Relaxed point defects in InLuCu2O4 (R-3m)

Each is one defect in a periodic cell, named by the atoms that it adds and removes. Nearby atoms may have rearranged, and its site needn't be the most stable one. Unless it was free, the lattice is the bulk crystal's, which may come from another functional.

One interstitial O atom (Cu6In3Lu3O13, net moment 2 μB), relaxed in r2SCAN with the lattice free:
25
Lattice="0 5.8473 0.0002 -5.0646 -14.6181 -0.0004 0 -1.9488 11.453" pbc="T T T"
In -5.053 -8.746 0.039
In -3.357 -5.823 0.039
In -1.673 -2.909 0.04
O -1.673 -4.86 1.047
O -5.057 -10.694 1.063
O -3.354 -7.771 1.063
Cu -3.259 -7.713 2.888
Cu -1.673 -4.969 2.88
Cu -0.088 3.982 2.888
O -3.247 -7.704 4.696
O -1.673 -4.978 4.69
O -0.099 3.99 4.697
Lu -5.05 -12.643 5.569
Lu -3.361 -9.72 5.569
Lu -1.673 -0.948 6.076
O -4.882 -14.495 6.772
O -3.529 -5.724 6.772
O -1.673 -3.092 6.77
O -1.673 -0.95 8.389
Cu -5.06 -14.6 8.595
Cu -3.351 -5.829 8.596
Cu -1.673 -2.889 8.593
O -1.673 -2.942 10.449
O -5.016 -14.577 10.455
O -3.395 -5.806 10.456
